Relaxed surfaces of Sc2RhAl (Fm-3m)

Miller indices refer to the conventional cell with roughly a = 6.6 Å. A slab's termination, or an adsorbate's site, needn't be the most stable one. Unless it was free, the lattice is the bulk crystal's, which may come from another functional.

A (110) slab (7 Al, 7 Rh and 14 Sc atoms), relaxed in r2SCAN:
28
Lattice="4.6684 0 0 0 6.6021 0 0 0 28.9051" pbc="T T F"
Sc 2.334 1.602 7.343
Sc 2.334 5 7.343
Al 0 3.301 7.424
Rh 0 0 7.861
Al 2.334 0 9.629
Rh 2.334 3.301 9.562
Sc 0 1.673 9.818
Sc 0 4.929 9.818
Sc 2.334 1.635 12.079
Sc 2.334 4.967 12.079
Rh 0 0 12.211
Al 0 3.301 12.208
Al 2.334 0 14.453
Sc 0 1.623 14.453
Rh 2.334 3.301 14.453
Sc 0 4.979 14.453
Rh 0 0 16.694
Al 0 3.301 16.697
Sc 2.334 1.635 16.827
Sc 2.334 4.967 16.827
Sc 0 1.673 19.087
Sc 0 4.929 19.087
Al 2.334 0 19.277
Rh 2.334 3.301 19.344
Rh 0 0 21.044
Al 0 3.301 21.481
Sc 2.334 1.602 21.563
Sc 2.334 5 21.563

A (331) slab (14 Al, 14 Rh and 28 Sc atoms), relaxed in r2SCAN with the first 20 atoms held:
56
Lattice="9.3368 0 0 2.3342 10.1745 0 0 0 25.1237" pbc="T T F"
Sc 2.334 9.103 10.858
Sc 7.003 9.103 10.858
Rh 4.668 7.497 11.237
Rh 9.337 7.497 11.237
Sc 2.334 5.89 11.615
Sc 7.003 5.89 11.615
Al 4.668 4.284 11.994
Al 9.337 4.284 11.994
Sc 2.334 2.677 12.373
Sc 7.003 2.677 12.373
Rh 4.668 1.071 12.751
Rh 9.337 1.071 12.751
Sc 4.668 9.639 13.13
Sc 9.337 9.639 13.13
Al 2.334 8.032 13.508
Al 7.003 8.032 13.508
Sc 4.668 6.426 13.887
Sc 9.337 6.426 13.887
Rh 2.334 4.819 14.266
Rh 7.003 4.819 14.266
Al 4.88 2.893 7.498
Al 6.855 4.645 7.543
Sc 7.463 1.754 7.816
Sc 2.128 1.851 7.924
Sc 4.718 8.708 8.407
Sc 9.248 8.714 8.406
Rh 4.775 0.353 8.537
Rh 0.078 0.061 8.59
Al 6.978 6.904 8.856
Al 2.252 7.099 8.854
Sc 9.389 5.173 9.203
Sc 4.5 5.336 9.303
Rh 2.32 3.693 9.933
Rh 7.025 3.676 9.92
Sc 9.365 2.138 10.209
Sc 4.661 2.168 10.201
Al 2.348 0.508 10.389
Al 6.988 0.553 10.362
Sc 4.672 3.223 14.635
Sc 9.337 3.235 14.637
Al 2.322 1.62 15.073
Al 7.001 1.619 15.078
Sc 2.331 10.133 15.366
Sc 6.999 10.14 15.359
Rh 4.671 8.595 15.565
Rh 9.334 8.576 15.579
Sc 2.358 7.102 16.247
Sc 6.989 7.112 16.254
Al 4.687 5.369 16.618
Al 9.342 5.436 16.622
Rh 4.722 1.988 16.872
Rh 9.39 1.967 16.869
Sc 2.323 3.643 17.023
Sc 7.026 3.632 17.039
Sc 2.34 0.336 17.529
Sc 6.978 0.315 17.523

A (311) slab (14 Al, 14 Rh and 28 Sc atoms), relaxed in r2SCAN with the first 22 atoms held:
56
Lattice="8.0859 0 0 2.6953 8.9393 0 0 0 28.8342" pbc="T T F"
Sc 6.738 2.844 11.929
Sc 8.086 7.314 11.929
Al 4.043 3.657 12.427
Al 5.391 8.127 12.427
Sc 0 0 12.924
Sc 1.348 4.47 12.924
Rh 5.391 0.813 13.422
Rh 6.738 5.282 13.422
Sc 2.695 1.625 13.919
Sc 4.043 6.095 13.919
Al 8.086 2.438 14.417
Al 9.434 6.908 14.417
Sc 5.391 3.251 14.915
Sc 6.738 7.72 14.915
Rh 2.695 4.063 15.412
Rh 4.043 8.533 15.412
Sc 6.738 0.406 15.91
Sc 8.086 4.876 15.91
Al 4.043 1.219 16.408
Al 5.391 5.689 16.408
Sc 1.348 2.032 16.905
Sc 2.695 6.501 16.905
Al 2.601 0.127 7.896
Sc 5.382 1.275 7.867
Rh 8.032 0.011 8.067
Sc 6.447 5.121 8.091
Al 4.057 6.652 8.142
Sc 9.269 6.981 8.848
Sc 8.319 2.355 8.987
Rh 6.655 7.559 9.486
Rh 5.638 3.181 9.643
Sc 2.965 4.202 9.668
Sc 3.779 8.485 10.229
Al 6.504 0.514 10.287
Al 8.178 4.852 10.349
Sc 3.788 1.257 10.679
Sc 5.397 5.699 10.913
Rh 2.581 6.324 11.401
Rh 1.322 2.124 11.527
Rh 6.763 2.752 17.307
Rh 8.2 7.491 17.434
Sc 5.384 8.116 17.921
Sc 4.298 3.619 18.155
Al 7.993 0.024 18.485
Al 1.582 4.362 18.548
Sc 7.002 5.33 18.605
Sc 5.121 0.674 19.166
Rh 2.447 1.695 19.191
Rh 4.126 6.256 19.349
Sc 7.853 2.521 19.847
Sc 9.598 6.834 19.987
Al 6.724 7.164 20.692
Sc 4.334 8.694 20.744
Rh 8.139 4.865 20.767
Al 5.485 4.749 20.939
Sc 2.704 3.601 20.968

A (111) slab (8 Al, 8 Rh and 16 Sc atoms), relaxed in r2SCAN:
32
Lattice="4.6684 0 0 0 8.0859 0 0 0 30.1469" pbc="T T F"
Al 0 2.774 7.597
Sc 2.334 1.181 8.351
Sc 0 5.557 8.403
Rh 2.334 3.995 9.469
Rh 0 0.047 9.582
Sc 2.334 6.714 10.216
Sc 0 2.727 10.352
Al 2.334 1.305 11.166
Al 0 5.436 11.209
Sc 0 0.006 12.247
Sc 2.334 4.044 12.187
Rh 0 2.702 13.235
Rh 2.334 6.734 13.184
Sc 2.334 1.339 14.095
Sc 0 5.398 14.105
Al 2.334 4.03 15.045
Al 0 0.013 15.102
Sc 2.334 6.731 16.042
Sc 0 2.704 16.052
Rh 2.334 1.341 16.911
Rh 0 5.395 16.963
Sc 2.334 4.037 17.9
Sc 0 8.085 17.96
Al 2.334 6.693 18.938
Al 0 2.737 18.981
Sc 2.334 1.316 19.795
Sc 0 5.415 19.931
Rh 2.334 3.996 20.564
Rh 0 0.048 20.678
Sc 2.334 6.572 21.744
Sc 0 2.862 21.796
Al 2.334 1.269 22.55

A (111) slab (12 Al, 12 Rh and 24 Sc atoms), relaxed in r2SCAN with the first 18 atoms held:
48
Lattice="8.0859 0 0 4.0429 7.0026 0 0 0 29.1939" pbc="T T F"
Sc 0 0 12.215
Sc 4.043 2.334 12.215
Sc 8.086 4.668 12.215
Rh 2.695 0 13.168
Rh 6.738 2.334 13.168
Rh 2.695 4.668 13.168
Sc 5.391 0 14.121
Sc 1.348 2.334 14.121
Sc 5.391 4.668 14.121
Al 0 0 15.073
Al 4.043 2.334 15.073
Al 8.086 4.668 15.073
Sc 2.695 0 16.026
Sc 6.738 2.334 16.026
Sc 2.695 4.668 16.026
Rh 5.391 0 16.979
Rh 1.348 2.334 16.979
Rh 5.391 4.668 16.979
Al 3.273 1 7.462
Al 5.582 2.333 7.463
Al 3.272 3.666 7.463
Sc 8.859 2.333 8.213
Sc 5.677 5.164 8.213
Sc 9.72 6.504 8.213
Rh 4.043 2.334 9.649
Rh 0 0 9.675
Rh 8.086 4.668 9.675
Sc 2.741 0.08 10.195
Sc 6.646 2.334 10.196
Sc 2.742 4.588 10.196
Al 9.394 2.334 11.092
Al 5.411 4.703 11.093
Al 9.453 6.968 11.092
Sc 0 0.001 17.932
Sc 4.043 2.334 17.927
Sc 8.087 4.669 17.932
Al 6.736 2.338 18.95
Al 2.7 4.669 18.95
Al 6.737 7.001 18.95
Sc 5.391 0.001 19.974
Sc 1.348 2.335 19.974
Sc 5.391 4.669 19.993
Rh 8.085 0.002 20.57
Rh 4.042 2.333 20.565
Rh 8.088 4.669 20.57
Sc 2.703 0.014 21.726
Sc 6.753 2.319 21.726
Sc 10.761 4.673 21.726

A (110) slab (28 Al, 28 Rh and 56 Sc atoms), relaxed in r2SCAN:
112
Lattice="9.3368 0 0 4.6684 13.2042 0 0 0 28.9051" pbc="T T F"
Sc 3.675 8.514 6.722
Sc 8.346 11.315 6.714
Sc 2.289 1.455 7.017
Sc 2.282 5.176 7.017
Sc 6.973 1.653 7.13
Sc 6.979 4.979 7.123
Al 9.317 3.308 7.344
Al 4.603 3.319 7.393
Al 10.2 8.971 7.357
Al 5.528 10.86 7.36
Sc 11.755 11.447 7.446
Sc 7.091 8.401 7.458
Rh 4.704 0.079 7.742
Rh 4.704 6.545 7.744
Rh 9.193 0.03 7.79
Rh 9.187 6.607 7.79
Rh 2.234 3.319 8.77
Al 11.617 7.1 9.026
Al 6.949 12.719 9.007
Al 6.888 0.233 9.486
Rh 6.828 3.319 9.505
Al 6.892 6.4 9.474
Sc 4.374 1.663 9.733
Sc 9.418 1.684 9.711
Sc 9.411 4.942 9.703
Sc 4.385 4.965 9.732
Sc 4.737 8.425 9.668
Rh 11.598 9.701 9.663
Rh 6.919 10.134 9.691
Sc 9.41 11.405 9.66
Sc 9.113 8.191 9.88
Sc 4.438 11.647 9.875
Sc 11.585 8.202 11.927
Sc 6.916 11.683 11.924
Sc 2.22 1.673 12.028
Sc 6.889 1.657 11.98
Sc 2.222 4.988 12.015
Sc 6.887 4.993 11.984
Sc 6.867 8.234 12.009
Sc 11.534 11.599 12.011
Al 4.577 3.319 12.105
Al 9.2 3.326 12.114
Al 4.577 9.927 12.11
Al 9.194 9.931 12.11
Rh 9.182 0.041 12.222
Rh 4.57 0.067 12.202
Rh 4.556 6.59 12.212
Rh 9.201 6.613 12.221
Rh 6.902 3.33 14.291
Al 2.222 0.026 14.394
Al 6.9 0.027 14.394
Sc 4.553 1.664 14.396
Sc 9.23 1.678 14.4
Rh 2.224 3.318 14.385
Sc 4.563 4.974 14.394
Sc 9.221 4.989 14.393
Al 6.895 6.62 14.403
Al 11.563 6.637 14.384
Sc 4.553 8.268 14.394
Sc 9.231 8.284 14.394
Rh 6.891 9.94 14.404
Sc 4.562 11.579 14.387
Sc 9.222 11.594 14.392
Rh 11.57 9.926 14.497
Rh 9.18 0.012 16.565
Rh 4.53 6.645 16.568
Rh 9.222 6.667 16.576
Rh 9.237 13.191 16.585
Al 4.521 3.326 16.678
Al 9.243 3.329 16.676
Al 4.53 9.931 16.673
Al 9.242 9.939 16.683
Sc 6.863 1.659 16.777
Sc 2.197 5.023 16.778
Sc 6.889 8.269 16.773
Sc 11.553 8.265 16.804
Sc 6.886 11.584 16.76
Sc 11.555 11.6 16.808
Sc 2.245 1.573 16.863
Sc 6.913 5.054 16.86
Sc 9.104 1.61 18.911
Sc 4.442 5.066 18.908
Sc 4.739 1.852 19.128
Rh 2.249 3.122 19.095
Rh 6.926 3.556 19.126
Sc 9.401 4.832 19.118
Sc 4.74 8.317 19.086
Sc 9.05 8.293 19.056
Sc 4.747 11.572 19.078
Sc 9.039 11.594 19.056
Al 11.558 6.857 19.313
Rh 11.492 9.937 19.286
Al 11.553 13.024 19.302
Al 2.278 0.538 19.78
Al 6.946 6.159 19.761
Rh 6.9 9.94 20.024
Rh 9.189 0.024 20.998
Rh 4.516 6.65 20.998
Rh 9.369 6.711 21.043
Rh 9.369 13.178 21.046
Sc 7.085 1.813 21.339
Sc 2.417 4.858 21.33
Al 0.857 2.398 21.426
Al 5.528 4.287 21.433
Al 9.268 9.939 21.397
Al 4.645 9.95 21.445
Sc 11.645 8.279 21.664
Sc 11.638 11.605 21.659
Sc 6.946 8.08 21.772
Sc 6.954 11.805 21.774
Sc 3.674 1.943 22.074
Sc 8.34 4.745 22.064
